Relaxed surfaces of Cu27Sn24Pb2Sb4 (C2/m)

Miller indices refer to the conventional cell with roughly a = 7.1 Å, b = 12.3 Å, c = 25.1 Å, beta = 90.0°. A slab's termination, or an adsorbate's site, needn't be the most stable one. Unless it was free, the lattice is the bulk crystal's, which may come from another functional.

A (001) slab with H added as an adsorbate (27 Cu, 1 H, 2 Pb, 4 Sb and 24 Sn atoms), relaxed in r2SCAN with the first 30 atoms held:
58
Lattice="7.1214 0 0 3.5298 6.1851 0 0 0 37.3864" pbc="T T F"
Pb 5.947 2.023 5.922
Sb 2.379 4.08 6.138
Sb 5.928 6.141 6.138
Cu 3.525 2.023 7.324
Cu 7.146 4.126 7.324
Cu 3.576 6.106 7.326
Sn 4.789 0.007 8.471
Sn 8.271 2.029 8.471
Sn 4.77 4.05 8.471
Cu 3.545 2.023 9.884
Cu 7.137 4.109 9.884
Cu 3.563 6.127 9.885
Sn 5.948 2.02 11.135
Sn 2.378 4.081 11.133
Sn 5.929 6.143 11.133
Cu 3.57 2.025 12.398
Cu 7.123 4.088 12.398
Cu 3.553 6.145 12.398
Sn 1.191 2.029 13.645
Sn 4.748 4.086 13.648
Sn 8.299 6.157 13.645
Cu 3.571 2.024 14.916
Cu 7.124 4.087 14.916
Cu 3.552 6.146 14.916
Sn 5.95 2.017 16.182
Sn 2.376 4.081 16.19
Sn 5.93 6.144 16.19
Cu 3.576 2.026 17.443
Cu 7.119 4.084 17.443
Cu 3.552 6.148 17.443
Sn 1.192 2.026 18.664
Sn 4.744 4.094 18.665
Sn 8.3 6.154 18.664
Cu 3.574 2.021 19.945
Cu 7.124 4.082 19.945
Cu 3.549 6.152 19.955
Sn 5.949 2.018 21.222
Sn 2.382 4.081 21.203
Sn 5.925 6.139 21.203
Cu 3.569 2.027 22.444
Cu 7.121 4.089 22.444
Cu 3.555 6.14 22.48
Sn 1.201 2.037 23.714
Sn 4.751 4.081 23.719
Sn 8.286 6.151 23.714
Cu 3.564 2.001 24.94
Cu 7.147 4.081 24.94
Cu 3.536 6.174 24.995
Sn 5.925 2.06 26.345
Sn 2.388 4.1 26.321
Sn 5.907 6.144 26.32
Cu 3.529 2.041 27.452
Cu 7.129 4.133 27.451
Cu 7.109 0.021 27.558
Sb 4.646 0.005 28.641
Sb 8.343 2.152 28.641
H 3.943 5.479 28.89
Pb 4.958 3.728 29.119

A (001) slab with H added as an adsorbate (27 Cu, 1 H, 2 Pb, 4 Sb and 24 Sn atoms), relaxed in r2SCAN with the first 30 atoms held:
58
Lattice="7.1214 0 0 3.5298 6.1851 0 0 0 37.3864" pbc="T T F"
Pb 5.947 2.023 5.922
Sb 2.379 4.08 6.138
Sb 5.928 6.141 6.138
Cu 3.525 2.023 7.324
Cu 7.146 4.126 7.324
Cu 3.576 6.106 7.326
Sn 4.789 0.007 8.471
Sn 8.271 2.029 8.471
Sn 4.77 4.05 8.471
Cu 3.545 2.023 9.884
Cu 7.137 4.109 9.884
Cu 3.563 6.127 9.885
Sn 5.948 2.02 11.135
Sn 2.378 4.081 11.133
Sn 5.929 6.143 11.133
Cu 3.57 2.025 12.398
Cu 7.123 4.088 12.398
Cu 3.553 6.145 12.398
Sn 1.191 2.029 13.645
Sn 4.748 4.086 13.648
Sn 8.299 6.157 13.645
Cu 3.571 2.024 14.916
Cu 7.124 4.087 14.916
Cu 3.552 6.146 14.916
Sn 5.95 2.017 16.182
Sn 2.376 4.081 16.19
Sn 5.93 6.144 16.19
Cu 3.576 2.026 17.443
Cu 7.119 4.084 17.443
Cu 3.552 6.148 17.443
Sn 1.195 2.029 18.667
Sn 4.746 4.09 18.664
Sn 8.297 6.153 18.661
Cu 3.576 2.024 19.946
Cu 7.121 4.09 19.947
Cu 3.548 6.145 19.946
Sn 5.945 2.02 21.202
Sn 2.38 4.083 21.203
Sn 5.928 6.139 21.203
Cu 3.57 2.019 22.453
Cu 7.126 4.087 22.452
Cu 3.547 6.152 22.454
Sn 1.195 2.03 23.687
Sn 4.744 4.091 23.704
Sn 8.294 6.151 23.732
Cu 0.029 0.01 24.958
Cu 3.524 2.006 24.957
Cu 7.159 4.055 24.957
Sn 5.857 2.05 26.28
Sn 2.448 4.138 26.281
Sn 5.942 6.05 26.281
Cu 7.118 0.01 27.501
Cu 3.537 1.984 27.497
Cu 7.171 4.075 27.496
Sb 1.194 2.027 28.582
Sb 8.287 6.152 28.642
Pb 4.744 4.093 28.858
H 1.198 2.046 30.297

A (001) slab (27 Cu, 2 Pb, 4 Sb and 24 Sn atoms), relaxed in r2SCAN with the first 30 atoms held:
57
Lattice="7.1214 0 0 3.5298 6.1851 0 0 0 37.3864" pbc="T T F"
Pb 5.947 2.023 5.922
Sb 2.379 4.08 6.138
Sb 5.928 6.141 6.138
Cu 3.525 2.023 7.324
Cu 7.146 4.126 7.324
Cu 3.576 6.106 7.326
Sn 4.789 0.007 8.471
Sn 8.271 2.029 8.471
Sn 4.77 4.05 8.471
Cu 3.545 2.023 9.884
Cu 7.137 4.109 9.884
Cu 3.563 6.127 9.885
Sn 5.948 2.02 11.135
Sn 2.378 4.081 11.133
Sn 5.929 6.143 11.133
Cu 3.57 2.025 12.398
Cu 7.123 4.088 12.398
Cu 3.553 6.145 12.398
Sn 1.191 2.029 13.645
Sn 4.748 4.086 13.648
Sn 8.299 6.157 13.645
Cu 3.571 2.024 14.916
Cu 7.124 4.087 14.916
Cu 3.552 6.146 14.916
Sn 5.95 2.017 16.182
Sn 2.376 4.081 16.19
Sn 5.93 6.144 16.19
Cu 3.576 2.026 17.443
Cu 7.119 4.084 17.443
Cu 3.552 6.148 17.443
Sn 1.195 2.03 18.66
Sn 4.746 4.09 18.659
Sn 8.296 6.153 18.66
Cu 3.572 2.023 19.95
Cu 7.123 4.086 19.949
Cu 3.551 6.149 19.949
Sn 5.946 2.024 21.211
Sn 2.381 4.081 21.21
Sn 5.926 6.14 21.21
Cu 3.57 2.025 22.457
Cu 7.123 4.088 22.457
Cu 3.548 6.153 22.457
Sn 1.193 2.033 23.73
Sn 4.743 4.096 23.72
Sn 8.293 6.156 23.73
Cu 3.555 2.007 24.956
Cu 7.147 4.091 24.956
Cu 3.536 6.174 24.955
Sn 5.925 2.061 26.349
Sn 2.418 4.088 26.349
Sn 5.902 6.112 26.348
Cu 7.117 0.008 27.495
Cu 3.548 1.994 27.493
Cu 7.16 4.093 27.492
Sb 1.189 2.038 28.668
Sb 8.292 6.161 28.668
Pb 4.741 4.101 28.903
